Relaxed structures: P-62m TaN(11-20) on P4/mbm Mo3B2(201)

2 cells of TaN(11-20) on 1 of Mo3B2(201), with [0001] along [010]; the film is strained by +3.5% and −3.3% in the plane and +0.5% along its normal. The learned potential PET-MAD placed the film on the substrate, for up to three pairs of terminations. DFT then relaxed up to 6 Å on each side of the interface, with the rest of the substrate held and the rest of the film rigid, and the same atoms of each slab alone.

The interface (24 B, 36 Mo, 30 N and 30 Ta atoms), relaxed in r2SCAN+rVV10:
120
Lattice="6.0104 0 0 0 8.6958 0 0 0 38.4" pbc="T T F"
B 2.283 2.284 6.921
B 0.72 6.631 6.92
Mo 1.154 0.248 7.17
Mo 1.85 4.597 7.168
Mo 0.029 2.68 7.349
Mo 2.972 7.031 7.347
B 3.685 3.175 7.551
B 5.325 7.523 7.553
Mo 3.976 0.858 7.709
Mo 5.038 5.202 7.71
B 0.651 4.301 9.034
B 2.353 8.648 9.036
Mo 1.946 2.305 9.207
Mo 1.058 6.653 9.207
Mo 0.004 0.41 9.438
Mo 3 4.758 9.438
Mo 4.966 2.908 9.8
Mo 4.051 7.253 9.8
B 3.686 0.885 9.958
B 5.328 5.232 9.959
B 0.66 2.007 11.162
B 2.345 6.355 11.162
Mo 1.03 4.338 11.333
Mo 1.976 8.684 11.333
Mo 3.004 2.477 11.662
Mo 0 6.823 11.662
Mo 4.972 0.611 11.988
Mo 4.043 4.959 11.988
B 5.334 2.932 12.142
B 3.682 7.28 12.142
B 2.329 4.074 13.335
B 0.677 8.422 13.335
Mo 1.038 2.046 13.489
Mo 1.967 6.394 13.489
Mo 3.003 0.179 13.839
Mo 6.002 4.539 13.825
Mo 4.051 2.68 14.139
Mo 4.963 7.014 14.158
B 5.334 0.64 14.315
B 3.682 5.009 14.315
B 2.337 1.762 15.488
B 0.653 6.144 15.495
Mo 1.954 4.1 15.597
Mo 1.006 8.44 15.685
Mo 0.011 2.239 16.014
Mo 2.972 6.612 16.032
Mo 4.091 0.358 16.323
Mo 4.931 4.734 16.326
B 3.674 2.732 16.419
B 5.294 7.088 16.542
B 0.765 3.797 17.566
Mo 2.058 1.862 17.711
Mo 0.962 6.194 17.746
B 2.296 8.213 17.729
Mo 3.019 4.359 18.083
Mo 4.926 2.511 18.377
Mo 0.071 8.664 18.364
Mo 3.868 6.848 18.521
B 3.706 0.462 18.615
B 5.678 4.543 18.694
N 3.362 1.474 19.737
N 0.281 1.564 19.848
N 0.282 5.184 19.876
N 3.37 5.165 19.974
N 0.356 7.742 20.353
N 3.321 7.653 20.449
Ta 0.381 3.335 20.83
Ta 3.356 3.306 20.808
Ta 1.805 0.469 20.915
Ta 1.825 6.232 20.902
Ta 4.843 0.427 20.966
Ta 4.835 6.249 21.049
N 0.35 0.719 22.493
N 3.311 0.724 22.478
N 0.373 5.979 22.506
N 3.311 5.978 22.541
N 0.334 3.346 22.882
N 3.347 3.348 22.884
Ta 1.837 1.903 23.496
Ta 4.84 1.901 23.49
Ta 1.842 4.791 23.505
Ta 4.845 4.793 23.51
Ta 0.341 7.699 23.541
Ta 3.334 7.707 23.541
N 0.335 1.663 25.069
N 3.34 1.663 25.069
N 0.337 5.031 25.072
N 3.342 5.031 25.072
N 0.336 7.695 25.567
N 3.341 7.695 25.567
Ta 1.838 0.456 26.113
Ta 4.843 0.456 26.113
Ta 0.336 3.346 26.149
Ta 3.341 3.346 26.149
Ta 1.838 6.238 26.112
Ta 4.843 6.238 26.112
N 0.337 0.649 27.729
N 3.343 0.649 27.729
N 0.337 6.05 27.725
N 3.342 6.05 27.725
N 0.337 3.352 28.141
N 3.342 3.352 28.141
Ta 1.839 1.899 28.697
Ta 4.845 1.899 28.697
Ta 1.84 4.805 28.696
Ta 4.845 4.805 28.696
Ta 0.337 7.697 28.883
Ta 3.342 7.697 28.883
N 0.336 1.814 30.287
N 3.341 1.814 30.287
N 0.339 4.902 30.284
N 3.345 4.902 30.284
Ta 1.841 6.242 31.143
Ta 4.846 6.242 31.143
Ta 1.839 0.477 31.15
Ta 4.844 0.477 31.15
N 0.339 7.708 31.26
N 3.344 7.708 31.26
Ta 0.337 3.359 31.524
Ta 3.342 3.359 31.524

The strained slab of P-62m TaN(11-20) alone (30 N and 30 Ta atoms), relaxed in r2SCAN+rVV10:
60
Lattice="6.0104 0 0 0 8.6958 0 0 0 25.6" pbc="T T F"
N 0.301 1.655 7.033
N 3.307 1.655 7.033
N 0.302 5.02 7.032
N 3.307 5.02 7.032
N 0.301 7.686 7.433
N 3.306 7.686 7.433
Ta 1.804 0.491 7.877
Ta 4.809 0.491 7.877
Ta 1.804 6.184 7.877
Ta 4.809 6.184 7.877
Ta 0.301 3.338 7.98
Ta 3.307 3.338 7.98
N 0.301 0.689 9.555
N 3.306 0.689 9.555
N 0.302 5.987 9.555
N 3.307 5.987 9.555
N 0.301 3.338 10.028
N 3.307 3.338 10.028
Ta 1.804 1.876 10.577
Ta 4.809 1.876 10.577
Ta 1.804 4.801 10.577
Ta 4.81 4.801 10.577
Ta 0.301 7.686 10.598
Ta 3.307 7.686 10.598
N 0.3 1.654 12.143
N 3.305 1.654 12.143
N 0.302 5.022 12.146
N 3.308 5.022 12.146
N 0.301 7.687 12.641
N 3.307 7.687 12.641
Ta 1.803 0.447 13.187
Ta 4.809 0.447 13.187
Ta 0.301 3.338 13.223
Ta 3.307 3.338 13.223
Ta 1.804 6.23 13.186
Ta 4.809 6.23 13.186
N 0.303 0.64 14.803
N 3.308 0.64 14.803
N 0.302 6.042 14.799
N 3.307 6.042 14.799
N 0.302 3.344 15.215
N 3.307 3.344 15.215
Ta 1.805 1.891 15.771
Ta 4.81 1.891 15.771
Ta 1.805 4.796 15.77
Ta 4.81 4.796 15.77
Ta 0.302 7.689 15.957
Ta 3.308 7.689 15.957
N 0.301 1.806 17.362
N 3.307 1.806 17.362
N 0.305 4.893 17.358
N 3.31 4.893 17.358
Ta 1.804 0.468 18.225
Ta 4.809 0.468 18.225
Ta 1.806 6.234 18.217
Ta 4.811 6.234 18.217
N 0.304 7.7 18.334
N 3.309 7.7 18.334
Ta 0.302 3.35 18.598
Ta 3.308 3.35 18.598
